Relaxed structures: amorphous Ge64Zr21Zn9Bi6 oxide

A learned potential made each cell by melting and quenching, and DFT then relaxed it at 0 K.

A cell of the glass, with its volume free (Bi2Ge22O64Zn3Zr7), relaxed in r2SCAN+rVV10:
98
Lattice="10.8985 0 0 0 10.8985 0 0 0 10.8985" pbc="T T T"
O 0.949 5.142 0.069
O 7.064 7.225 0.293
O 9.227 3.525 0.361
Ge 0.256 6.657 0.512
O 9.647 0.548 0.655
O 5.678 1.315 0.652
Zr 8.041 5.396 0.693
O 4.125 6.956 0.701
O 3.455 10.13 0.686
O 0.617 2.283 0.946
Ge 8.763 9.96 1.082
O 2.968 3.878 1.335
Zr 5.304 8.517 1.334
O 7.058 10.149 1.261
Ge 9.573 2.168 1.484
O 9.638 6.547 1.467
O 6.652 4.687 1.879
O 1.31 7.099 1.885
O 7.799 2.028 1.978
Ge 3.027 6.824 2.037
Ge 6.366 0.782 2.25
Ge 1.819 2.835 2.198
O 9.455 9.362 2.576
O 1.17 10.277 2.581
O 5.082 10.402 2.586
O 6.359 7.599 2.701
O 3.594 8.367 2.763
O 8.883 4.325 2.947
O 2.794 1.589 3.021
Ge 7.143 3.426 3.017
O 5.642 2.329 3.061
Zr 3.165 10.344 3.132
O 10.151 1.993 3.16
O 3.447 5.612 3.213
O 1.06 3.905 3.336
Zn 9.687 6.675 3.408
Ge 10.805 9.787 3.656
O 7.267 0.293 3.779
Ge 10.279 3.665 3.9
Zn 4.216 2.409 4.333
O 0.039 8.08 4.334
Ge 6.54 7.496 4.409
O 10.494 5.421 4.722
O 8.284 7.356 4.692
O 7.207 3.419 4.796
Ge 4.073 5.484 4.824
O 4.521 0.43 5.043
O 5.717 6.077 5.044
O 5.665 8.9 5.05
O 2.595 9.539 5.007
Ge 6.392 10.51 5.095
Zn 1.768 7.797 5.35
O 10.546 10.384 5.296
O 3.841 3.882 5.453
O 9.934 3.201 5.629
O 2.93 6.391 5.86
O 7.952 9.595 5.929
Zr 9.628 8.368 6.071
Ge 3.387 10.568 6.216
Ge 10.211 4.898 6.4
O 6.731 0.72 6.51
Zr 7.829 2.69 6.475
O 2.154 0.768 6.715
O 9.528 6.516 7.041
O 0.673 8.123 6.987
O 9.156 1.245 7.3
O 4.319 9.505 7.294
Ge 8.173 10.662 7.335
Zr 0.303 0.298 7.425
O 0.747 4.765 7.387
O 8.781 4.327 7.52
Zr 2.748 5.365 7.7
O 9.689 9.695 7.744
O 6.422 3.03 7.801
O 4.697 5.27 8.027
O 7.599 7.469 8.34
Ge 8.463 5.906 8.447
Ge 5.312 9.992 8.64
O 7.106 10.079 8.643
O 2.471 7.017 8.705
Ge 1.197 8.193 8.694
O 1.454 9.934 8.741
Ge 5.773 4.216 8.866
O 4.571 0.552 9.144
O 0.345 1.362 9.09
O 2.408 3.904 9.176
O 7.188 5.053 9.547
Bi 10.857 3.827 9.644
O 9.557 5.813 9.826
Ge 7.367 8.347 9.849
O 5.56 8.838 9.978
O 5.009 3.591 10.302
O 0.414 8.019 10.278
O 8.866 9.085 10.465
Ge 3.307 3.457 10.586
O 2.883 1.696 10.738
Bi 1.044 0.213 10.772
Ge 4.28 0.615 10.89

A cell of the glass, with its volume free (Bi2Ge22O64Zn3Zr7), relaxed in r2SCAN+rVV10:
98
Lattice="11.3111 0 0 0 11.3111 0 0 0 11.3111" pbc="T T T"
Ge 1.114 9.723 0.017
Ge 9.474 8.752 0.063
O 9.914 4.242 0.199
O 9.148 7.025 0.317
O 0.573 6.061 0.412
O 2.59 8.892 0.621
Ge 8.272 3.886 0.735
O 3.304 6.038 0.674
O 2.108 3.393 0.893
Bi 0.203 2.032 1.002
O 8.287 2.164 1.08
Ge 5.116 10.457 1.141
O 0.52 10.953 1.1
O 3.874 0.447 1.279
O 6.68 11.143 1.416
Ge 3.523 4.465 1.509
O 9.369 9.543 1.623
O 4.657 9.096 2.125
O 5.094 4.373 2.294
O 8.097 4.636 2.318
Ge 2.828 8.956 2.428
Zr 7.945 0.859 2.541
O 0.941 8.77 2.48
O 10.173 0.957 2.655
Ge 2.996 0.674 2.824
O 1.458 1.493 2.809
O 11.161 3.481 2.751
Zr 10.748 10.189 2.923
O 2.692 4.776 3.109
Zn 9.64 4.889 3.547
O 2.726 10.399 3.475
O 6.721 2.21 3.648
Zr 6.461 4.42 3.621
Ge 1.131 4.346 3.678
O 2.925 7.638 3.655
O 3.984 1.617 3.916
Zn 0.705 7.459 3.87
O 0.06 5.73 3.997
O 8.801 10.846 3.96
O 5.663 6.564 4.179
O 6.201 11.013 4.236
Zr 11.127 1.842 4.385
O 9.273 3.069 4.475
O 8.041 5.6 4.646
O 10.754 8.78 4.621
Ge 5.519 1.28 4.655
Ge 4.187 7.33 4.839
O 7.752 8.488 4.751
O 0.214 11.182 4.888
O 1.063 3.244 5.051
Ge 7.588 10.2 5.059
Ge 7.131 6.946 5.221
O 5.746 4.113 5.45
O 4.948 8.683 5.762
Ge 0.036 9.748 5.987
O 3.346 6.46 6.07
Ge 9.092 3.269 6.204
O 5.35 1.6 6.359
O 10.255 1.909 6.448
O 1.459 8.894 6.611
O 7.725 10.827 6.634
O 9.716 4.791 6.76
Ge 5.994 3.186 6.886
O 6.643 6.846 6.909
O 7.711 2.763 7.081
O 0.92 5.833 7.311
O 10.25 9.938 7.305
Ge 5.521 8.131 7.379
O 1.162 0.891 7.533
Zr 2.212 7.279 7.51
Ge 10.944 4.934 8.011
Ge 11.026 1.702 8.058
O 4.239 10.817 8.27
O 5.562 3.878 8.39
O 4.137 7.839 8.387
O 6.521 9.187 8.362
Zr 8.718 10.64 8.434
O 11.204 3.33 8.674
Zr 2.584 0.508 8.852
O 9.903 0.838 9.048
Ge 5.717 10.574 9.136
O 6.981 0.417 9.218
O 3.773 2.081 9.308
O 10.299 5.981 9.253
O 2.091 7.305 9.632
O 2.135 4.557 9.716
O 1.986 10.182 9.861
Bi 5.942 2.732 10.139
Zn 3.513 8.707 10.095
O 8.611 9.5 10.088
O 1.556 1.651 10.331
Ge 2.729 3.043 10.466
O 5.045 9.945 10.714
O 7.148 4.371 10.848
Ge 2.044 5.977 10.766
O 11.142 8.695 10.786
Ge 10.31 5.879 10.99
O 4.288 3.599 11.275

A cell of the glass, with its volume free (Bi2Ge22O66Zn3Zr8), relaxed in r2SCAN+rVV10:
101
Lattice="11.2163 0 0 0 11.2163 0 0 0 11.2163" pbc="T T T"
O 0.866 10.645 0.033
Ge 8.521 4.949 0.087
Ge 11.199 6.531 0.082
Ge 4.564 8.099 0.052
O 6.974 0.601 0.373
Ge 5.365 11.108 0.378
O 5.554 9.397 0.708
O 7.214 5.827 0.763
O 11.015 8.104 0.811
Zn 5.565 4.95 0.992
O 0.555 5.296 1.216
O 0.102 1.529 1.266
O 9.381 3.895 1.255
O 4.504 6.848 1.282
O 9.314 10.63 1.482
O 4.762 0.729 1.792
Ge 10.793 0.063 2.209
Ge 10.503 4.73 2.322
O 9.826 6.421 2.565
Ge 10.82 8.167 2.572
O 7.007 2.616 2.732
O 0.295 9.815 2.891
Ge 5.843 1.351 3.022
O 5.51 4.872 2.996
Zr 4.788 6.726 3.259
O 0.893 7.287 3.391
O 8.319 4.942 3.647
O 10.425 0.829 3.708
O 0.034 4.023 3.73
O 9.394 8.43 3.709
O 6.746 0.052 3.81
Ge 6.855 4.013 3.812
O 3.037 5.767 3.791
O 6.733 7.294 3.819
Ge 8.512 6.73 3.851
O 4.62 2.148 3.99
O 2.884 10.868 4.281
O 3.75 8.135 4.402
O 1.909 2.353 4.506
Ge 2.128 7.4 4.584
Ge 3.273 1.292 4.705
Zr 10.819 2.272 4.975
Zr 2.078 4.376 4.992
O 8.927 2.477 5.302
O 6.415 3.926 5.472
Bi 10.429 9.705 5.479
Ge 6.732 10.811 5.491
O 8.505 6.766 5.655
Zn 6.788 7.958 5.663
O 5.432 9.627 5.706
O 1.659 8.788 5.776
O 1.781 6.231 5.893
O 8.038 9.684 5.967
Zr 3.408 9.865 5.974
O 3.601 3.958 6.172
O 0.22 0.713 6.304
O 3.937 0.797 6.276
O 0.554 3.727 6.365
O 10.798 7.795 6.462
O 6.597 0.803 6.733
Bi 7.712 3.03 6.912
Ge 9.605 6.582 7.108
O 9.211 4.789 7.291
O 3.605 7.987 7.45
O 6.556 7.716 7.513
Zr 1.434 7.338 7.643
Ge 10.817 4.076 7.846
O 9.645 10.618 7.803
Ge 10.684 0.818 7.892
O 9.94 2.412 7.894
Ge 3.948 3.95 7.868
O 11.196 5.914 7.927
O 3.259 10.514 8.047
Zr 4.905 0.634 8.127
O 8.971 7.636 8.349
Ge 5.111 8.24 8.319
Zr 8.028 9.306 8.293
O 5.596 4.349 8.408
O 2.775 5.116 8.53
O 3.698 2.36 8.595
O 5.817 9.909 8.609
O 0.992 8.95 8.669
O 6.339 1.734 9.103
O 0.776 0.872 9.15
O 0.382 3.735 9.41
Ge 6.324 3.346 9.742
Zr 2.116 10.127 9.719
O 5.188 7.336 9.835
O 7.959 3.899 9.98
Ge 1.777 4.667 9.97
O 1.346 6.412 10.163
O 8.187 9.68 10.204
O 9.57 0.919 10.321
O 4.149 0.389 10.385
O 9.724 5.988 10.538
Zn 3.679 2.331 10.665
Ge 0.045 0.91 10.821
O 3.063 8.811 10.823
O 5.306 3.393 11.162
O 2.539 3.719 11.167
Ge 8.495 11.036 11.215

A cell of the glass, with its volume free (Bi2Ge22O64Zn3Zr7), relaxed in r2SCAN+rVV10:
98
Lattice="11.3136 0 0 0 11.3136 0 0 0 11.3136" pbc="T T T"
O 6.166 10.124 0.125
O 10.261 6.487 0.273
O 1.581 4.994 0.4
O 6.843 2.729 0.879
Ge 7.099 8.847 0.875
O 3.853 3.135 1.068
O 3.755 6.063 1.235
Bi 8.175 0.963 1.338
O 1.674 1.37 1.448
O 9.944 2.2 1.449
Ge 5.462 5.924 1.387
O 10.817 10.919 1.424
O 6.396 7.379 1.556
O 1.591 8.023 1.641
Ge 5.37 2.967 1.832
Ge 0.007 1.273 1.979
Zn 1.992 6.069 2.051
O 7.887 9.644 2.22
O 5.838 4.561 2.552
O 5.45 1.504 2.843
Ge 0.936 8.704 3.067
O 10.531 8.785 3.194
O 1.103 5.328 3.5
O 8.625 0.554 3.574
O 0.168 1.373 3.714
O 1.699 10.281 3.667
O 7.631 3.119 3.778
Zr 8.968 9.708 3.914
O 4.955 8.778 4.047
Ge 5.102 1.761 4.546
Ge 6.47 4.321 4.493
O 6.3 6.025 4.453
O 1.707 7.893 4.492
Zn 3.268 9.257 4.633
Ge 0.788 0.103 4.727
O 4.905 3.464 4.736
Ge 8.223 1.781 4.762
Ge 1.017 6.243 4.94
O 8.206 8.269 5.026
O 3.786 0.82 5.067
Zr 6.149 7.826 5.228
O 10.622 10.541 5.254
O 6.579 1.176 5.469
O 10.712 6.642 5.464
O 9.522 2.1 5.863
O 8.22 10.803 5.97
O 7.162 4.011 6.144
O 1.488 0.591 6.195
O 1.968 5.675 6.263
O 3.225 10.025 6.538
O 4.532 7.419 6.613
O 5.893 9.467 6.619
Ge 3.245 0.508 6.75
Zr 9.34 7.022 6.789
Ge 9.764 10.462 6.838
Ge 6.561 11.065 6.819
O 7.279 6.72 6.942
O 9.611 4.801 7.234
Ge 9.89 3.087 7.292
O 9.933 8.842 7.318
Ge 6.603 5.154 7.358
O 4.905 4.964 7.498
Ge 4.219 8.915 7.532
O 5.05 0.477 7.585
O 0.248 2.682 7.611
Zr 3.231 6.023 7.729
O 10.025 0.239 8.141
O 2.862 1.588 8.081
O 2.711 8.055 8.187
O 7.36 10.923 8.429
O 8.733 2.488 8.551
Ge 1.694 2.807 8.554
O 2.388 4.39 8.758
O 7.288 4.761 8.945
O 9.403 6.91 8.932
Ge 8.561 0.793 9.104
O 4.736 9.454 9.119
Zn 9.191 4.98 9.214
O 0.864 6.727 9.677
O 4.696 3.071 9.761
O 3.673 6.278 9.853
Zr 5.424 11.155 9.887
O 10.66 4.167 10.034
O 7.043 1.312 10.105
Zr 6.487 3.359 10.183
O 1.877 2.604 10.336
Bi 2.442 7.974 10.331
O 1.081 11.267 10.342
Ge 9.736 7.723 10.446
O 10.894 9.061 10.4
O 9.346 0.247 10.636
Zr 3.436 4.443 10.794
Ge 0.203 5.477 10.758
O 3.801 0.419 10.876
O 8.218 8.436 10.923
Ge 10.872 10.691 10.971
Ge 2.228 1.078 11.126
O 5.702 4.974 11.236

A cell of the glass, with its volume free (Bi2Ge22O64Zn3Zr7), relaxed in r2SCAN+rVV10:
98
Lattice="10.9742 0 0 0 10.9742 0 0 0 10.9742" pbc="T T T"
O 2.511 2.92 0.031
Zr 5.7 6.902 0.071
Ge 9.267 9.464 0.107
O 1.716 7.247 0.305
Ge 7.952 1.579 0.436
O 0.198 1.839 0.598
O 6.258 2.038 0.594
O 8.241 10.843 0.587
Ge 10.329 3.318 1.004
Zr 2.038 0.971 1.053
O 4.365 8.165 1.051
O 2.225 9.999 1.162
O 8.985 8.194 1.321
O 8.732 2.749 1.507
Zn 8.178 6.156 1.595
O 3.922 1.007 1.66
Zr 2.534 8.186 1.908
Ge 5.194 2.096 2.01
O 4.673 3.757 2.05
O 6.385 6.919 2.077
O 0.134 4.067 2.333
O 2.342 5.714 2.67
O 10.517 9.763 2.664
O 0.661 7.376 2.799
Ge 9.972 8.025 2.797
O 9.554 6.175 2.875
O 5.968 9.749 2.967
Ge 3.505 4.489 3.145
Ge 0.478 5.597 3.117
O 1.249 0.93 3.326
Ge 5.737 8.017 3.303
O 6.112 1.625 3.419
O 2.446 3.143 3.407
O 3.977 7.858 3.63
O 2.141 9.328 3.776
Ge 0.702 10.305 3.846
Ge 6.475 0.046 4.071
O 8.231 0.063 4.203
O 4.666 5.172 4.23
O 9.204 8.248 4.386
Ge 1.614 2.192 4.6
O 6.591 7.649 4.761
O 0.459 5.263 4.857
O 0.011 2.606 5.201
Ge 3.033 8.344 5.181
Ge 9.094 9.875 5.156
O 10.76 10.426 5.356
O 2.826 1.791 5.737
O 1.406 7.828 5.687
O 5.94 10.911 5.713
O 8.74 4.754 5.766
Ge 10.462 4.166 5.886
Ge 4.703 5.687 5.903
Zr 8.078 6.954 5.923
O 3.311 9.863 6.001
O 6.445 5.469 6.207
O 4.063 7.277 6.216
O 5.875 2.936 6.519
O 8.243 9.146 6.48
Ge 7.34 3.863 6.746
O 3.588 4.635 6.748
Ge 4.713 10.404 6.842
O 8.521 2.445 6.871
O 9.998 7.049 6.854
Zr 4.028 2.539 7.24
Ge 0.487 7.94 7.16
O 10.958 4.314 7.56
Zn 1.874 4.966 7.657
O 7.587 7.091 7.882
O 0.204 9.531 7.915
O 4.257 0.657 7.968
O 5.416 9.285 7.996
O 2.25 2.983 8.237
Ge 8.744 1.526 8.331
O 1.324 6.855 8.299
O 7.628 4.46 8.418
Zr 7.455 9.072 8.436
O 7.892 0.037 8.481
O 10.447 1.334 8.636
O 4.774 3.155 9.142
Bi 9.087 5.924 9.118
O 2.374 9.025 9.368
Ge 0.962 10.107 9.41
Zr 0.791 2.598 9.456
O 2.556 5.244 9.584
O 4.211 7.395 9.59
O 9.017 8.511 9.642
Ge 2.444 7.099 9.709
O 1.779 0.65 9.849
O 8.1 2.342 9.822
Zn 6.496 3.835 9.902
Bi 4.44 9.617 10.064
Ge 3.649 4.006 10.204
O 6.468 8.612 10.265
O 10.493 4.078 10.393
O 4.999 4.991 10.845
O 7.602 5.775 10.799
O 10.889 10.028 10.827

A cell of the glass, with its volume free (Bi2Ge22O65Zn4Zr7), relaxed in r2SCAN+rVV10:
100
Lattice="11.0991 0 0 0 11.0991 0 0 0 11.0991" pbc="T T T"
Ge 5.153 9.696 0.059
Ge 3.72 3.876 0.221
O 8.562 4.705 0.396
Ge 0.426 8.135 0.394
O 6.373 11.031 0.439
O 4.16 2.138 0.529
Zr 10.708 0.444 0.821
O 1.597 0.482 0.993
O 2.024 3.208 1.153
O 3.612 5.236 1.382
O 8.725 1.424 1.496
Ge 2.816 1.568 1.524
O 6.507 5.941 1.471
O 5.424 8.913 1.637
O 0.449 8.078 2.135
Zr 8.539 5.735 2.248
O 9.872 10.25 2.182
Ge 5.084 5.46 2.328
O 8.873 7.669 2.302
O 10.944 2.461 2.515
Zr 1.006 4.275 2.647
O 10.373 5.118 2.551
Bi 7.613 10.839 2.809
O 5.257 3.804 2.866
O 2.92 8.719 2.936
Ge 9.308 2.248 3.005
Ge 4.62 8.369 3.072
Ge 10.041 8.709 3.093
O 3.336 1.313 3.167
O 8.133 3.57 3.3
O 1.659 6.101 3.543
O 4.775 6.678 3.544
O 6.334 1.339 3.656
Ge 6.453 3.022 3.88
Ge 1.687 7.853 3.859
O 0.849 0.219 4.037
O 8.988 0.924 4.14
O 7.748 6.162 4.17
O 5.642 9.144 4.334
O 8.772 9.336 4.343
O 1.552 3.727 4.418
O 0.194 8.623 4.444
Ge 2.438 0.626 4.53
Zn 7.505 8.144 5.143
O 3.202 10.234 5.122
O 6.256 3.99 5.368
Zr 1.68 5.329 5.548
O 2.577 7.322 5.469
Bi 10.413 10.876 5.5
Ge 7.393 5.299 5.651
O 10.988 6.309 5.757
Ge 4.785 9.903 5.76
O 2.551 1.705 5.905
O 10.608 1.863 5.982
O 5.539 0.26 6.266
O 8.795 4.523 6.417
O 7.107 6.761 6.57
O 7.101 9.37 6.811
O 7.406 1.821 6.853
O 4.71 8.523 6.864
O 3.156 5.383 6.991
Ge 10.199 5.416 6.993
O 0.457 4.236 7.123
Ge 7.101 0.063 7.195
Ge 3.451 7.225 7.158
Ge 10.965 2.584 7.457
Ge 2.87 1.404 7.594
O 8.941 11.081 7.593
O 4.08 2.579 7.975
Ge 7.776 2.908 8.138
O 6.618 4.209 8.141
O 2.321 8.083 8.133
Zr 6.43 7.926 8.236
O 3.034 10.906 8.163
O 4.837 6.569 8.278
O 0.291 10.231 8.323
O 1.272 1.986 8.383
Zr 4.557 4.43 8.43
O 9.555 3.06 8.48
O 10.215 6.053 8.594
O 8.902 8.607 8.857
Ge 9.755 10.169 8.874
O 6.459 11.091 8.85
Zr 2.047 9.55 9.399
O 7.538 6.549 9.501
Ge 9.207 7.03 9.618
O 2.753 4.132 9.846
O 7.561 2.295 9.905
O 5.862 8.688 9.952
Zn 1.256 3.002 10.143
Ge 7.343 0.563 10.222
O 9.033 11.015 10.34
O 5.192 4.353 10.392
Zn 6.856 5.183 10.731
O 1.88 7.842 10.671
O 10.818 2.137 10.767
O 0.123 9.784 10.814
O 3.557 10.149 10.767
Zn 9.214 3.097 10.88
O 10.118 7.121 11.085
